Relaxed structures: P-6m2 WN(0001) on Fm-3m Rb2Te(111)

13 cells of WN(0001) on 3 of Rb2Te(111), with [52-70] along [1-21]; the film is strained by +1.4% and +1.4% in the plane and −0.9% along its normal. The learned potential PET-MAD placed the film on the substrate, for up to three pairs of terminations. DFT then relaxed up to 6 Å on each side of the interface, with the rest of the substrate held and the rest of the film rigid, and the same atoms of each slab alone.

The interface (52 N, 24 Rb, 12 Te and 52 W atoms), relaxed in r2SCAN+rVV10:
140
Lattice="0 10.3962 0 -9.0034 -5.1981 0 0 0 43.2" pbc="T T F"
Rb -3.003 -1.728 6.855
Rb -6.004 3.47 6.855
Rb -0.002 3.47 6.855
Te -6.004 0.004 8.037
Te -0.002 0.004 8.037
Te -3.003 5.203 8.037
Rb -5.998 -3.458 9.303
Rb -8.999 1.74 9.303
Rb -2.997 1.74 9.303
Rb -6.002 0 11.739
Rb 0 0 11.739
Rb -3.001 5.198 11.739
Te -6.002 -3.465 12.964
Te -3.001 1.733 12.964
Te 0 6.931 12.964
Rb -3.001 -1.733 14.189
Rb -6.002 3.465 14.189
Rb 0 3.465 14.189
Rb -6.002 -3.465 16.64
Rb -3.001 1.733 16.64
Rb 0 6.931 16.64
Te -3.001 -1.733 17.865
Te -6.002 3.465 17.865
Te 0 3.465 17.865
Rb -6.002 0 19.09
Rb 0 0 19.09
Rb -3.001 5.198 19.09
Rb -3.016 -1.741 21.646
Rb -5.953 3.486 21.678
Rb -0.024 3.521 21.689
Te -8.99 -5.16 22.594
Te -6.01 0.021 22.672
Te -3 5.226 22.764
Rb -8.923 1.989 24.226
Rb -6.158 -3.419 24.253
Rb -2.93 1.459 24.268
N -7.677 -3.885 26.703
N -6.985 -1.09 26.697
N -4.214 -0.277 26.695
N -1.449 0.52 26.698
N -6.3 1.714 26.698
N -3.529 2.523 26.719
N -0.76 3.31 26.703
N -8.379 3.707 26.697
N -5.605 4.523 26.701
N -2.832 5.314 26.702
N -0.065 6.104 26.723
N -4.905 7.312 26.714
N -2.131 8.109 26.7
W -8.842 -5.087 27.823
W -8.15 -2.288 27.825
W -5.375 -1.482 27.829
W -2.606 -0.69 27.825
W -7.451 0.508 27.832
W -4.69 1.312 27.836
W -6.764 3.313 27.823
W -3.996 4.117 27.827
W -1.226 4.905 27.829
W -3.296 6.911 27.828
W -1.913 2.112 27.851
W -6.07 6.109 27.855
W -0.53 7.71 27.855
N -7.686 -3.879 29.331
N -6.99 -1.082 29.33
N -4.219 -0.281 29.329
N -1.45 0.515 29.33
N -6.299 1.72 29.331
N -3.53 2.519 29.338
N -0.758 3.317 29.335
N -8.373 3.718 29.329
N -5.606 4.516 29.335
N -2.837 5.317 29.335
N -0.064 6.112 29.34
N -4.912 7.319 29.335
N -2.143 8.115 29.333
W -8.835 -5.082 30.706
W -8.141 -2.282 30.709
W -5.372 -1.481 30.708
W -2.601 -0.683 30.708
W -7.448 0.516 30.709
W -4.679 1.315 30.709
W -1.91 2.115 30.712
W -6.757 3.316 30.709
W -3.987 4.116 30.71
W -1.217 4.915 30.71
W -6.064 6.115 30.712
W -3.294 6.914 30.709
W -0.523 7.714 30.713
N -7.677 -3.886 32.114
N -6.984 -1.087 32.114
N -4.214 -0.287 32.114
N -1.444 0.512 32.114
N -6.292 1.712 32.114
N -3.521 2.512 32.114
N -0.751 3.311 32.114
N -8.369 3.711 32.114
N -5.599 4.511 32.114
N -2.829 5.311 32.114
N -0.059 6.11 32.114
N -4.907 7.31 32.114
N -2.136 8.11 32.114
W -8.839 -5.089 33.559
W -8.147 -2.29 33.559
W -5.376 -1.491 33.559
W -2.606 -0.691 33.559
W -7.454 0.509 33.559
W -4.684 1.308 33.559
W -1.913 2.108 33.559
W -6.761 3.308 33.559
W -3.991 4.107 33.559
W -1.221 4.907 33.559
W -6.069 6.107 33.559
W -3.299 6.906 33.559
W -0.528 7.706 33.559
N -7.684 -3.891 34.914
N -6.991 -1.092 34.914
N -4.221 -0.292 34.914
N -1.45 0.507 34.914
N -6.298 1.707 34.914
N -3.528 2.507 34.914
N -0.758 3.307 34.914
N -8.376 3.706 34.914
N -5.606 4.506 34.914
N -2.836 5.306 34.914
N -0.065 6.106 34.914
N -4.913 7.305 34.914
N -2.143 8.105 34.914
W -8.84 -5.088 36.337
W -8.148 -2.289 36.337
W -5.378 -1.489 36.337
W -2.607 -0.69 36.337
W -7.455 0.51 36.337
W -4.685 1.31 36.337
W -1.915 2.109 36.337
W -6.763 3.309 36.337
W -3.992 4.109 36.337
W -1.222 4.908 36.337
W -6.07 6.108 36.337
W -3.3 6.908 36.337
W -0.53 7.707 36.337

The strained slab of P-6m2 WN(0001) alone (52 N and 52 W atoms), relaxed in r2SCAN+rVV10:
104
Lattice="0 10.3962 0 -9.0034 -5.1981 0 0 0 23.04" pbc="T T F"
N -7.689 -3.888 6.714
N -6.996 -1.089 6.714
N -4.226 -0.289 6.714
N -1.456 0.51 6.714
N -6.304 1.71 6.714
N -3.534 2.51 6.714
N -0.763 3.309 6.714
N -8.382 3.709 6.714
N -5.611 4.509 6.714
N -2.841 5.309 6.714
N -0.071 6.108 6.714
N -4.919 7.308 6.714
N -2.148 8.108 6.714
W -8.858 -5.091 7.815
W -8.166 -2.292 7.816
W -5.396 -1.493 7.815
W -2.625 -0.693 7.815
W -7.473 0.507 7.816
W -4.703 1.307 7.815
W -1.933 2.106 7.816
W -6.781 3.306 7.816
W -4.011 4.106 7.815
W -1.24 4.905 7.816
W -6.088 6.105 7.816
W -3.318 6.904 7.815
W -0.547 7.704 7.816
N -7.706 -3.882 9.344
N -7.013 -1.083 9.344
N -4.243 -0.284 9.344
N -1.472 0.516 9.344
N -6.321 1.715 9.344
N -3.55 2.515 9.344
N -0.78 3.315 9.344
N -8.398 3.715 9.344
N -5.628 4.514 9.344
N -2.858 5.314 9.345
N -0.087 6.114 9.344
N -4.935 7.313 9.344
N -2.165 8.113 9.344
W -8.856 -5.083 10.71
W -8.163 -2.284 10.71
W -5.393 -1.485 10.71
W -2.623 -0.685 10.71
W -7.471 0.515 10.71
W -4.7 1.314 10.71
W -1.93 2.114 10.71
W -6.778 3.314 10.71
W -4.008 4.113 10.71
W -1.238 4.913 10.71
W -6.086 6.113 10.71
W -3.315 6.912 10.71
W -0.545 7.712 10.71
N -7.694 -3.888 12.116
N -7.002 -1.089 12.116
N -4.231 -0.289 12.116
N -1.461 0.511 12.116
N -6.309 1.71 12.116
N -3.539 2.51 12.116
N -0.769 3.309 12.116
N -8.387 3.709 12.116
N -5.617 4.509 12.116
N -2.846 5.309 12.116
N -0.076 6.109 12.116
N -4.924 7.308 12.116
N -2.154 8.108 12.116
W -8.857 -5.091 13.561
W -8.164 -2.292 13.561
W -5.394 -1.493 13.561
W -2.624 -0.693 13.561
W -7.472 0.507 13.561
W -4.701 1.306 13.561
W -1.931 2.106 13.561
W -6.779 3.306 13.561
W -4.009 4.106 13.561
W -1.238 4.905 13.561
W -6.086 6.105 13.561
W -3.316 6.904 13.561
W -0.546 7.704 13.561
N -7.701 -3.893 14.916
N -7.009 -1.094 14.916
N -4.238 -0.294 14.916
N -1.468 0.506 14.916
N -6.316 1.705 14.916
N -3.546 2.505 14.916
N -0.775 3.305 14.916
N -8.394 3.704 14.916
N -5.623 4.504 14.916
N -2.853 5.304 14.916
N -0.083 6.104 14.916
N -4.931 7.303 14.916
N -2.161 8.103 14.916
W -8.858 -5.09 16.338
W -8.165 -2.291 16.338
W -5.395 -1.491 16.338
W -2.625 -0.692 16.338
W -7.473 0.508 16.338
W -4.702 1.308 16.338
W -1.932 2.107 16.338
W -6.78 3.307 16.338
W -4.01 4.107 16.338
W -1.24 4.906 16.338
W -6.088 6.106 16.338
W -3.317 6.906 16.338
W -0.547 7.705 16.338

The interface (52 N, 24 Rb, 12 Te and 52 W atoms), relaxed in r2SCAN+rVV10:
140
Lattice="0 10.3962 0 -9.0034 -5.1981 0 0 0 44.8" pbc="T T F"
Rb -3.003 -1.728 7.258
Rb -6.004 3.47 7.258
Rb -0.002 3.47 7.258
Te -6.004 0.004 8.439
Te -0.002 0.004 8.439
Te -3.003 5.203 8.439
Rb -5.998 -3.458 9.706
Rb -8.999 1.74 9.706
Rb -2.997 1.74 9.706
Rb -6.002 0 12.141
Rb 0 0 12.141
Rb -3.001 5.198 12.141
Te -6.002 -3.465 13.367
Te -3.001 1.733 13.367
Te 0 6.931 13.367
Rb -3.001 -1.733 14.592
Rb -6.002 3.465 14.592
Rb 0 3.465 14.592
Rb -6.002 -3.465 17.042
Rb -3.001 1.733 17.042
Rb 0 6.931 17.042
Te -3.001 -1.733 18.267
Te -6.002 3.465 18.267
Te 0 3.465 18.267
Rb -6.002 0 19.493
Rb 0 0 19.493
Rb -3.001 5.198 19.493
Rb -3.002 -1.714 22.027
Rb -6.01 3.477 22.025
Rb -0.002 3.465 22.026
Te -6.024 0.009 23.221
Te -2.993 5.221 23.187
Te -8.999 5.196 23.274
Rb -5.986 -3.451 24.397
Rb -3.013 1.749 24.387
Rb -0.007 6.934 24.414
W -6.87 -0.094 27.813
W -6.183 2.719 27.847
W -8.263 4.722 27.81
W -2.725 6.317 27.82
W -2.038 9.105 27.846
W -7.582 -2.876 27.866
W -4.78 -2.087 27.864
W -4.114 0.712 27.865
W -1.326 1.517 27.86
W -8.956 1.909 27.89
W -3.414 3.51 27.854
W -0.64 4.304 27.851
W -5.493 5.495 27.876
N -6.417 -1.683 29.247
N -8.473 0.289 29.242
N -5.744 1.102 29.247
N -2.956 1.911 29.236
N -7.801 3.133 29.244
N -7.124 5.897 29.236
N -1.596 7.498 29.237
N -3.641 -0.887 29.252
N -0.865 -0.105 29.254
N -0.193 2.71 29.254
N -5.029 3.893 29.256
N -2.262 4.717 29.252
N -4.333 6.703 29.253
W -7.561 -2.879 30.63
W -4.793 -2.081 30.631
W -6.873 -0.087 30.638
W -4.104 0.726 30.629
W -1.332 1.509 30.63
W -8.946 1.921 30.619
W -6.182 2.711 30.633
W -3.404 3.518 30.634
W -0.639 4.321 30.635
W -8.258 4.72 30.637
W -5.489 5.514 30.631
W -2.718 6.312 30.636
W -2.021 9.108 30.635
N -6.407 -1.697 32.075
N -3.638 -0.89 32.073
N -0.87 -0.092 32.078
N -8.489 0.312 32.074
N -5.711 1.109 32.074
N -2.944 1.905 32.071
N -0.174 2.705 32.074
N -7.795 3.102 32.075
N -5.023 3.906 32.077
N -2.252 4.705 32.073
N -7.096 5.91 32.07
N -4.333 6.705 32.078
N -1.552 7.504 32.072
W -7.563 -2.888 33.486
W -4.793 -2.088 33.486
W -6.871 -0.089 33.486
W -4.1 0.711 33.486
W -1.33 1.51 33.486
W -8.948 1.91 33.486
W -6.178 2.71 33.486
W -3.408 3.51 33.486
W -0.637 4.309 33.486
W -8.256 4.709 33.486
W -5.485 5.509 33.486
W -2.715 6.309 33.486
W -2.023 9.108 33.486
N -6.41 -1.69 34.837
N -3.64 -0.891 34.837
N -0.869 -0.091 34.837
N -8.488 0.309 34.837
N -5.717 1.109 34.837
N -2.947 1.908 34.837
N -0.177 2.708 34.837
N -7.795 3.108 34.837
N -5.025 3.908 34.837
N -2.255 4.707 34.837
N -7.102 5.907 34.837
N -4.332 6.707 34.837
N -1.562 7.506 34.837
W -7.57 -2.893 36.383
W -4.8 -2.093 36.383
W -6.877 -0.094 36.383
W -4.107 0.706 36.383
W -1.337 1.506 36.383
W -8.955 1.906 36.383
W -6.185 2.705 36.383
W -3.415 3.505 36.383
W -0.644 4.305 36.383
W -8.263 4.705 36.383
W -5.492 5.504 36.383
W -2.722 6.304 36.383
W -2.03 9.103 36.383
N -6.417 -1.694 37.493
N -3.647 -0.894 37.493
N -0.877 -0.095 37.493
N -8.495 0.305 37.493
N -5.725 1.105 37.493
N -2.954 1.905 37.493
N -0.184 2.704 37.493
N -7.803 3.104 37.493
N -5.032 3.904 37.493
N -2.262 4.704 37.493
N -7.11 5.903 37.493
N -4.34 6.703 37.493
N -1.569 7.502 37.493

The strained slab of P-6m2 WN(0001) alone (52 N and 52 W atoms), relaxed in r2SCAN+rVV10:
104
Lattice="0 10.3962 0 -9.0034 -5.1981 0 0 0 23.04" pbc="T T F"
W -7.581 -2.881 6.701
W -4.81 -2.082 6.701
W -6.888 -0.082 6.701
W -4.118 0.717 6.701
W -1.347 1.517 6.701
W -8.966 1.917 6.701
W -6.196 2.717 6.701
W -3.425 3.516 6.701
W -0.655 4.316 6.701
W -8.273 4.716 6.701
W -5.503 5.516 6.701
W -2.732 6.315 6.701
W -2.041 9.114 6.701
N -6.431 -1.688 8.095
N -3.661 -0.889 8.095
N -0.891 -0.089 8.095
N -8.509 0.311 8.095
N -5.739 1.111 8.095
N -2.969 1.911 8.095
N -0.198 2.71 8.095
N -7.816 3.11 8.095
N -5.046 3.91 8.095
N -2.276 4.709 8.095
N -7.124 5.909 8.095
N -4.354 6.709 8.095
N -1.583 7.508 8.095
W -7.573 -2.878 9.481
W -4.803 -2.078 9.481
W -6.88 -0.079 9.481
W -4.11 0.721 9.481
W -1.34 1.521 9.481
W -8.958 1.921 9.481
W -6.188 2.72 9.481
W -3.418 3.52 9.481
W -0.647 4.32 9.481
W -8.266 4.72 9.481
W -5.495 5.519 9.481
W -2.725 6.319 9.481
W -2.032 9.118 9.481
N -6.416 -1.69 10.923
N -3.646 -0.891 10.922
N -0.875 -0.091 10.923
N -8.494 0.309 10.923
N -5.723 1.109 10.922
N -2.953 1.908 10.923
N -0.183 2.708 10.922
N -7.801 3.108 10.923
N -5.031 3.908 10.923
N -2.26 4.707 10.922
N -7.108 5.907 10.922
N -4.338 6.707 10.923
N -1.568 7.506 10.922
W -7.573 -2.886 12.333
W -4.802 -2.086 12.333
W -6.88 -0.087 12.333
W -4.11 0.713 12.333
W -1.339 1.513 12.333
W -8.958 1.913 12.333
W -6.188 2.712 12.333
W -3.417 3.512 12.333
W -0.647 4.312 12.333
W -8.265 4.711 12.333
W -5.495 5.511 12.333
W -2.725 6.311 12.333
W -2.032 9.11 12.333
N -6.419 -1.688 13.684
N -3.649 -0.888 13.684
N -0.879 -0.088 13.684
N -8.497 0.311 13.684
N -5.727 1.111 13.684
N -2.957 1.911 13.684
N -0.186 2.711 13.684
N -7.804 3.11 13.684
N -5.034 3.91 13.684
N -2.264 4.71 13.684
N -7.112 5.909 13.684
N -4.342 6.709 13.684
N -1.571 7.509 13.684
W -7.58 -2.89 15.23
W -4.809 -2.091 15.23
W -6.887 -0.091 15.23
W -4.117 0.708 15.23
W -1.346 1.508 15.23
W -8.965 1.908 15.23
W -6.194 2.708 15.23
W -3.424 3.507 15.23
W -0.654 4.307 15.23
W -8.272 4.707 15.23
W -5.502 5.507 15.23
W -2.732 6.306 15.23
W -2.039 9.105 15.23
N -6.427 -1.692 16.341
N -3.657 -0.892 16.341
N -0.886 -0.092 16.341
N -8.505 0.307 16.341
N -5.734 1.107 16.341
N -2.964 1.907 16.341
N -0.194 2.707 16.341
N -7.812 3.106 16.341
N -5.042 3.906 16.341
N -2.271 4.706 16.341
N -7.119 5.905 16.341
N -4.349 6.705 16.341
N -1.579 7.505 16.341
